Relaxed point defects in Ba2FeCuO5 (Pmmm)

Each is one defect in a periodic cell, named by the atoms that it adds and removes. Nearby atoms may have rearranged, and its site needn't be the most stable one. Unless it was free, the lattice is the bulk crystal's, which may come from another functional.

One O vacancy (Ba16Cu8Fe8O39, net moment 35.3 μB), relaxed in r2SCAN+U:
71
Lattice="-7.9007 -7.8745 0 0 7.8745 7.9439 -15.8015 15.749 15.8879" pbc="T T T"
O -3.955 -0.006 2.104
O -7.901 -4.042 2.191
Cu -11.847 -3.934 3.972
Cu -7.901 -3.706 3.972
O -7.901 -1.824 3.972
O -3.922 1.969 3.972
O -7.901 0.029 5.847
O -3.955 3.943 5.84
Ba -9.882 1.969 5.984
Ba -5.919 1.969 5.984
Ba -5.914 5.898 5.996
Ba -1.987 5.913 5.996
O -13.826 -0.001 7.937
Fe -7.901 0.006 7.914
O -11.851 1.969 7.944
Fe -7.901 3.931 7.914
Fe -3.95 3.945 7.944
O -7.901 5.906 7.944
O -3.95 5.906 7.944
Fe -3.95 7.867 7.944
O -7.901 1.969 7.959
O -9.876 3.938 7.951
O -5.925 3.938 7.951
Fe -7.901 7.881 7.974
O -1.976 7.874 7.951
Ba -13.82 1.969 9.903
Ba -9.929 1.969 9.863
Ba -9.888 5.913 9.892
Ba -5.914 5.913 9.892
O -15.801 3.908 10.041
O -11.855 3.943 10.048
O -11.847 7.869 10.048
O -7.901 7.904 10.041
O -15.801 5.761 11.916
O -11.851 5.906 11.916
Cu -15.801 7.643 11.916
Cu -11.856 7.871 11.916
Cu -7.901 7.926 11.916
O -11.879 9.843 11.916
O -7.901 9.843 11.916
Cu -7.901 11.76 11.916
O -15.801 7.979 13.697
O -11.847 7.869 13.784
O -11.847 11.818 13.784
O -7.901 11.783 13.791
Ba -13.815 13.788 13.94
Ba -9.888 13.773 13.94
Ba -17.83 9.843 13.969
Ba -13.773 9.843 13.969
O -17.777 7.874 15.881
O -19.752 9.843 15.888
O -15.801 9.843 15.873
O -17.777 11.812 15.881
Fe -15.801 11.805 15.918
O -13.826 11.812 15.881
Fe -11.851 11.819 15.888
O -15.801 13.78 15.888
O -11.851 13.78 15.888
O -13.826 15.748 15.895
Fe -11.851 15.742 15.888
Ba -21.674 9.843 17.807
Ba -17.783 9.843 17.847
Ba -17.788 13.773 17.836
Ba -13.815 13.773 17.836
O -19.748 11.818 17.992
O -15.801 15.854 18.079
Cu -19.756 11.815 19.86
O -19.752 13.78 19.86
Cu -19.747 15.745 19.86
O -15.801 19.582 21.641
O -19.756 15.743 21.728
